Relaxed structures: GaAs/In0.4375Ga0.5625As0.3125P0.6875 on GaAs(001)

Each layer is strained to the substrate's lattice, and an alloy is one quasirandom cell.

A superlattice of the two layers (As30Ga39In9P18), relaxed in r2SCAN:
96
Lattice="7.9917 0 0 0 7.9917 0 0 0 34.1709" pbc="T T T"
Ga 0.018 4.006 0.638
Ga 3.974 4.01 0.688
Ga 0.029 7.984 0.654
Ga 3.966 7.98 0.674
As 5.998 0.003 2.057
As 1.984 4.013 2.108
As 6.003 3.994 2.065
As 1.992 7.975 2.116
Ga 1.993 2.001 3.508
Ga 5.997 1.997 3.492
Ga 1.993 5.992 3.538
Ga 5.999 5.995 3.488
As 4 1.999 4.922
As 7.987 1.997 4.928
As 4.007 5.993 4.93
As 7.98 5.994 4.938
Ga 4 0.001 6.35
Ga 7.988 0.001 6.353
Ga 4 3.994 6.352
Ga 7.988 3.994 6.354
As 5.996 0 7.776
As 1.998 3.995 7.774
As 5.995 3.994 7.778
As 1.996 7.991 7.771
Ga 1.996 1.995 9.198
Ga 5.997 1.996 9.197
Ga 1.996 5.995 9.2
Ga 5.997 5.994 9.198
As 4 1.99 10.61
As 7.989 1.998 10.626
As 3.999 5.998 10.615
As 7.99 5.991 10.632
Ga 4.004 0.001 12.044
Ga 3.999 3.992 12.018
Ga 7.985 0.001 12.053
Ga 7.989 3.991 12.061
As 2.003 0.007 13.454
As 5.99 0 13.491
As 2.023 3.984 13.45
As 5.969 3.992 13.468
Ga 2.023 1.995 14.89
Ga 5.971 2.007 14.913
Ga 2.02 5.992 14.85
Ga 5.971 5.981 14.906
As 0.029 5.922 16.242
As 0.013 2.064 16.273
As 3.964 6.01 16.34
As 3.985 1.968 16.373
Ga 0.072 4.007 17.731
Ga 3.934 4.002 17.743
In 0.024 7.974 17.821
Ga 3.969 7.968 17.845
P 1.999 3.992 19.145
As 6.003 4.07 19.057
P 5.903 7.902 19.213
P 2.085 0.007 19.306
Ga 2.014 5.944 20.549
In 5.988 2.003 20.625
Ga 2.012 2.053 20.581
Ga 5.981 5.979 20.567
P 0.004 5.917 21.872
P 3.996 5.9 21.889
P 0.121 2.078 22.017
P 3.882 2.093 22.019
Ga 4.005 4.037 23.34
Ga 7.991 4.046 23.346
In 0.049 7.943 23.421
In 3.956 7.953 23.397
P 5.98 4.02 24.657
As 2.022 4.117 24.789
P 5.988 -0.001 24.879
P 2.015 7.876 25.001
In 2.022 2.015 26.343
In 5.964 2.075 26.301
In 5.927 5.94 26.342
Ga 2.06 5.986 26.381
As 0.097 5.893 27.796
As 7.981 2.106 27.922
P 3.889 5.98 27.893
As 4 1.995 28.014
Ga 3.914 4.068 29.319
Ga 3.954 7.901 29.344
Ga 0.084 4.043 29.359
In 0.014 7.953 29.361
As 5.985 4.123 30.648
P 5.879 7.862 30.724
P 2.011 4.012 30.769
P 2.089 7.982 30.822
Ga 2.029 2.01 32.125
In 5.963 1.977 32.111
Ga 2.014 5.989 32.141
Ga 5.968 6.016 32.174
P 0.095 1.992 33.511
P 0.005 6.004 33.467
P 3.982 5.985 33.512
P 3.9 2.009 33.573
